Relaxed crystal structures

CsK2MnH6 (I4/mmm), relaxed in r2SCAN:
{"group": "I4/mmm", "cell": {"a": 5.837, "c": 9.312}, "sites": [["Cs", "2a", 0, 0, 0], ["K", "4d", 0, 0.5, 0.25], ["Mn", "2b", 0, 0, 0.5], ["H", "4e", 0, 0, 0.319], ["H", "8j", 0.217, 0.5, 0]]}

K3AlH6 (I4/mmm), relaxed in r2SCAN:
{"group": "I4/mmm", "cell": {"a": 5.806, "c": 9.148}, "sites": [["K", "2a", 0, 0, 0], ["K", "4d", 0, 0.5, 0.25], ["Al", "2b", 0, 0, 0.5], ["H", "4e", 0, 0, 0.2908], ["H", "8j", 0.2047, 0.5, 0]]}

K2Li2Mg3H10 (I4/mmm), relaxed in r2SCAN:
{"group": "I4/mmm", "cell": {"a": 3.978, "c": 24.384}, "sites": [["K", "4e", 0, 0, 0.4167], ["Li", "4d", 0, 0.5, 0.25], ["Mg", "2a", 0, 0, 0], ["Mg", "4e", 0, 0, 0.1614], ["H", "4c", 0, 0.5, 0], ["H", "4e", 0, 0, 0.0814], ["H", "8g", 0, 0.5, 0.1644], ["H", "4e", 0, 0, 0.2407]]}

KLiBe2H6 (I4/mmm), relaxed in r2SCAN:
{"group": "I4/mmm", "cell": {"a": 6.577, "c": 10.299}, "sites": [["K", "4d", 0, 0.5, 0.25], ["Li", "4e", 0, 0, 0.3758], ["Be", "8h", 0.216, 0.216, 0], ["H", "8i", 0.2598, 0, 0], ["H", "16m", 0.2972, 0.2972, 0.1166]]}

KNaBe2H6 (I4/mmm), relaxed in r2SCAN:
{"group": "I4/mmm", "cell": {"a": 6.934, "c": 9.973}, "sites": [["K", "4d", 0, 0.5, 0.25], ["Na", "4e", 0, 0, 0.3402], ["Be", "8h", 0.2056, 0.2056, 0], ["H", "8i", 0.2456, 0, 0], ["H", "16m", 0.2807, 0.2807, 0.1209]]}

KMgAlH6 (I4/mmm), relaxed in r2SCAN:
{"group": "I4/mmm", "cell": {"a": 5.258, "c": 15.196}, "sites": [["K", "4c", 0, 0.5, 0], ["Al", "4e", 0, 0, 0.1339], ["Mg", "4e", 0, 0, 0.3629], ["H", "2a", 0, 0, 0], ["H", "2b", 0, 0, 0.5], ["H", "4e", 0, 0, 0.2428], ["H", "16m", 0.2331, 0.2331, 0.1228]]}

KBeH3 (I4/mmm), relaxed in r2SCAN:
{"group": "I4/mmm", "cell": {"a": 7.23, "c": 9.88}, "sites": [["K", "4d", 0, 0.5, 0.25], ["K", "4e", 0, 0, 0.265], ["Be", "8h", 0.1999, 0.1999, 0], ["H", "8i", 0.2292, 0, 0], ["H", "16m", 0.2672, 0.2672, 0.1238]]}

KLi2AlH6 (I4/mmm), relaxed in r2SCAN:
{"group": "I4/mmm", "cell": {"a": 5.951, "c": 14.445}, "sites": [["K", "4d", 0, 0.5, 0.25], ["Al", "4e", 0, 0, 0.1253], ["Li", "8h", 0.2727, 0.2727, 0], ["H", "2a", 0, 0, 0], ["H", "2b", 0, 0, 0.5], ["H", "4e", 0, 0, 0.2406], ["H", "16m", 0.2072, 0.2072, 0.1159]]}

K2Li2Mg3H10 (I4/mmm), relaxed in PBEsol:
{"group": "I4/mmm", "cell": {"a": 3.968, "c": 24.222}, "sites": [["K", "4e", 0, 0, 0.4165], ["Li", "4d", 0, 0.5, 0.25], ["Mg", "2a", 0, 0, 0], ["Mg", "4e", 0, 0, 0.162], ["H", "4c", 0, 0.5, 0], ["H", "4e", 0, 0, 0.0816], ["H", "8g", 0, 0.5, 0.1648], ["H", "4e", 0, 0, 0.2423]]}

KMgAlH6 (I4/mmm), relaxed in PBEsol:
{"group": "I4/mmm", "cell": {"a": 5.264, "c": 15.145}, "sites": [["K", "4c", 0, 0.5, 0], ["Al", "4e", 0, 0, 0.1323], ["Mg", "4e", 0, 0, 0.3636], ["H", "2a", 0, 0, 0], ["H", "2b", 0, 0, 0.5], ["H", "4e", 0, 0, 0.2424], ["H", "16m", 0.2341, 0.2341, 0.1212]]}
